Relaxed structures: NaNbO3/NaSbO3 on NaNbO3(001)

Each layer is strained to the substrate's lattice, and an alloy is one ordered cell. In a superlattice, the layers' middles were held while the interfaces relaxed.

Bulk NaNbO3, strained in its (001) plane, started from a⁻a⁻c⁻ tilts (NaNbO3), relaxed in r2SCAN:
{"group": "C2/c", "cell": {"a": 9.517, "b": 5.492, "c": 5.492, "beta": 124.64}, "sites": [["Na", "4e", 0, 0.2449, 0.25], ["Nb", "4c", 0.25, 0.25, 0], ["O", "4e", 0, 0.1925, 0.75], ["O", "8f", 0.222, 0.4582, 0.2641]]}

Bulk NaSbO3, strained in its (001) plane, started from a⁻a⁻c⁻ tilts (NaSbO3), relaxed in r2SCAN:
{"group": "C2/c", "cell": {"a": 9.416, "b": 5.492, "c": 5.492, "beta": 125.58}, "sites": [["Na", "4e", 0, 0.2557, 0.25], ["O", "4e", 0, 0.1616, 0.75], ["O", "8f", 0.2047, 0.4701, 0.675], ["Sb", "4c", 0.25, 0.25, 0]]}
